Relaxed structures: In0.6875Ga0.3125As0.5625P0.4375/In0.3125Al0.6875As0.75P0.25 on InP(001)

Each layer is strained to the substrate's lattice, and an alloy is one quasirandom cell.

A superlattice of the two layers (Al15As33Ga6In27P15), relaxed in r2SCAN:
96
Lattice="8.3226 0 0 0 8.3226 0 0 0 34.2759" pbc="T T T"
In 8.251 8.202 0.742
In 4.207 8.252 0.72
In 8.304 4.26 0.812
In 4.164 4.218 0.878
As 2.084 8.258 2.208
P 2.059 4.223 2.278
As 6.25 4.291 2.438
As 6.21 8.178 2.372
In 2.091 2.101 3.665
In 6.231 2.05 3.779
In 2.134 6.221 3.839
Ga 6.177 6.259 3.896
As 0.034 1.989 5.246
As 8.229 6.325 5.248
As 4.129 2.09 5.294
P 4.25 6.227 5.311
Ga 0.026 0.005 6.646
Ga 4.189 4.185 6.635
Ga 4.142 8.29 6.581
In 8.294 4.147 6.695
P 2.206 4.174 7.941
P 2.104 8.307 7.855
As 6.22 0.093 7.961
P 6.115 4.066 8.044
In 2.145 2.056 9.355
Ga 6.157 2.109 9.399
In 6.18 6.22 9.412
In 2.145 6.266 9.36
P 4.252 2.062 10.809
As 8.221 2.095 10.77
As 0.021 6.233 10.851
P 4.143 6.263 10.89
In 4.193 0.017 12.326
In 4.145 4.147 12.276
In 8.288 0.014 12.366
In 0.018 4.151 12.396
P 2.126 4.133 13.801
As 2.096 0.042 13.869
As 6.195 4.259 13.88
As 6.223 8.225 13.956
In 6.211 2.108 15.349
In 2.151 6.178 15.304
In 2.126 2.161 15.388
Ga 6.178 6.211 15.36
As 8.235 6.128 16.694
P 4.261 6.222 16.791
As 8.305 2.214 16.868
As 4.196 2.108 16.99
Al 4.209 8.226 18.127
Al 8.239 4.227 18.229
Al 4.253 4.271 18.211
In 8.294 8.282 18.171
As 2.086 4.23 19.434
As 2.206 8.277 19.501
P 6.245 4.307 19.584
As 6.13 8.202 19.632
In 2.136 2.108 20.956
In 6.2 2.139 20.969
In 2.077 6.235 21.091
Al 6.258 6.204 21.056
P 8.219 6.319 22.425
As 0.009 1.997 22.452
As 4.271 6.211 22.534
As 4.163 2.112 22.591
Al 4.179 8.309 23.842
Al 8.301 8.27 23.794
Al 4.173 4.175 23.918
In 8.309 4.201 23.872
P 2.185 4.173 25.226
P 6.136 4.162 25.246
As 2.072 8.306 25.164
As 6.25 8.322 25.187
Al 2.114 2.13 26.494
Al 6.214 2.124 26.487
Al 2.117 6.192 26.495
Al 6.208 6.199 26.489
As 8.319 6.126 27.746
As 8.309 2.201 27.765
As 4.182 2.083 27.9
As 4.168 6.244 27.879
Al 4.219 4.181 29.248
Al 8.266 4.175 29.219
Al 4.184 8.309 29.238
In 8.301 8.316 29.173
As 2.068 4.152 30.483
As 2.162 0.008 30.594
P 6.257 4.259 30.553
As 6.162 8.224 30.678
In 6.238 2.157 32.03
Al 6.276 6.157 32.027
In 2.082 2.114 32.111
In 2.04 6.207 32.079
As 4.272 6.173 33.441
P 8.2 6.203 33.434
As 4.191 2.126 33.624
As 8.289 2.094 33.627
